Relaxed structures: HfTi3P2

In HfTi3P2, every Ti atom was replaced by V, Mn or Zr. Each began in the structure of HfTi3P2, and the atoms and the lattice relaxed within its symmetry.

HfTi3P2 (I4mm), relaxed in AM05 (VASP):
{"group": "I4mm", "cell": {"a": 3.584, "c": 13.973}, "sites": [["Hf", "2a", 0, 0, 0.9992], ["P", "2a", 0, 0, 0.1853], ["P", "2a", 0, 0, 0.4506], ["Ti", "2a", 0, 0, 0.6397], ["Ti", "4b", 0, 0.5, 0.3164]]}

HfV3P2 (I4mm), relaxed in PBEsol (our DFT code):
{"group": "I4mm", "cell": {"a": 3.521, "c": 13.214}, "sites": [["Hf", "2a", 0, 0, 0.9964], ["P", "2a", 0, 0, 0.1861], ["P", "2a", 0, 0, 0.4492], ["V", "2a", 0, 0, 0.6457], ["V", "4b", 0, 0.5, 0.3151]]}

HfV3P2 (I4mm), relaxed in AM05 (VASP):
{"group": "I4mm", "cell": {"a": 3.516, "c": 13.206}, "sites": [["Hf", "2a", 0, 0, 0.9964], ["P", "2a", 0, 0, 0.1861], ["P", "2a", 0, 0, 0.4491], ["V", "2a", 0, 0, 0.6453], ["V", "4b", 0, 0.5, 0.3153]]}

HfV3P2 (I4mm), relaxed in HSE06 (our DFT code):
{"group": "I4mm", "cell": {"a": 3.538, "c": 13.226}, "sites": [["Hf", "2a", 0, 0, 0.9972], ["P", "2a", 0, 0, 0.1861], ["P", "2a", 0, 0, 0.4478], ["V", "2a", 0, 0, 0.646], ["V", "4b", 0, 0.5, 0.3153]]}

HfMn3P2 (I4mm), spin-polarized, relaxed in PBEsol (our DFT code):
{"group": "I4mm", "cell": {"a": 3.558, "c": 12.303}, "sites": [["Hf", "2a", 0, 0, 0.9907], ["Mn", "2a", 0, 0, 0.6474], ["Mn", "4b", 0, 0.5, 0.3149], ["P", "2a", 0, 0, 0.1949], ["P", "2a", 0, 0, 0.4447]]}

HfMn3P2 (I4mm), spin-polarized, relaxed in AM05 (VASP):
{"group": "I4mm", "cell": {"a": 3.552, "c": 12.299}, "sites": [["Hf", "2a", 0, 0, 0.9904], ["Mn", "2a", 0, 0, 0.6474], ["Mn", "4b", 0, 0.5, 0.3152], ["P", "2a", 0, 0, 0.195], ["P", "2a", 0, 0, 0.4443]]}

HfMn3P2 (I4mm), spin-polarized, relaxed in HSE06 (our DFT code) (doubtful):
{"group": "I4mm", "cell": {"a": 3.702, "c": 13.568}, "sites": [["Hf", "2a", 0, 0, 0.997], ["Mn", "2a", 0, 0, 0.6419], ["Mn", "4b", 0, 0.5, 0.3155], ["P", "2a", 0, 0, 0.1847], ["P", "2a", 0, 0, 0.4532]]}

HfZr3P2 (I4mm), relaxed in AM05 (VASP):
{"group": "I4mm", "cell": {"a": 3.812, "c": 14.59}, "sites": [["Hf", "2a", 0, 0, 0.9976], ["P", "2a", 0, 0, 0.18], ["P", "2a", 0, 0, 0.4556], ["Zr", "2a", 0, 0, 0.6379], ["Zr", "4b", 0, 0.5, 0.3182]]}

HfZr3P2 (I4mm), relaxed in HSE06 (our DFT code):
{"group": "I4mm", "cell": {"a": 3.848, "c": 14.706}, "sites": [["Hf", "2a", 0, 0, 0.9982], ["P", "2a", 0, 0, 0.1805], ["P", "2a", 0, 0, 0.4551], ["Zr", "2a", 0, 0, 0.6376], ["Zr", "4b", 0, 0.5, 0.3181]]}

HfMn3P2 (I4mm), held on the lattice of HfTi3P2, spin-polarized, relaxed in r2SCAN (our DFT code):
{"group": "I4mm", "cell": {"a": 3.622, "c": 14.074}, "sites": [["Hf", "2a", 0, 0, 0.9984], ["Mn", "2a", 0, 0, 0.6427], ["Mn", "4b", 0, 0.5, 0.315], ["P", "2a", 0, 0, 0.1919], ["P", "2a", 0, 0, 0.4446]]}

HfMn3P2 (I4mm), held on the lattice of HfTi3P2, spin-polarized, relaxed in PBEsol (our DFT code):
{"group": "I4mm", "cell": {"a": 3.589, "c": 13.978}, "sites": [["Hf", "2a", 0, 0, 0.992], ["Mn", "2a", 0, 0, 0.6547], ["Mn", "4b", 0, 0.5, 0.3147], ["P", "2a", 0, 0, 0.196], ["P", "2a", 0, 0, 0.4355]]}

HfMn3P2 (I4mm), held on the lattice of HfTi3P2, spin-polarized, relaxed in AM05 (VASP):
{"group": "I4mm", "cell": {"a": 3.584, "c": 13.973}, "sites": [["Hf", "2a", 0, 0, 0.9912], ["Mn", "2a", 0, 0, 0.6553], ["Mn", "4b", 0, 0.5, 0.3148], ["P", "2a", 0, 0, 0.1964], ["P", "2a", 0, 0, 0.4351]]}

HfMn3P2 (I4mm), held on the lattice of HfTi3P2, spin-polarized, relaxed in HSE06 (our DFT code):
{"group": "I4mm", "cell": {"a": 3.613, "c": 14.03}, "sites": [["Hf", "2a", 0, 0, 0.0003], ["Mn", "2a", 0, 0, 0.6413], ["Mn", "4b", 0, 0.5, 0.3148], ["P", "2a", 0, 0, 0.1835], ["P", "2a", 0, 0, 0.4529]]}
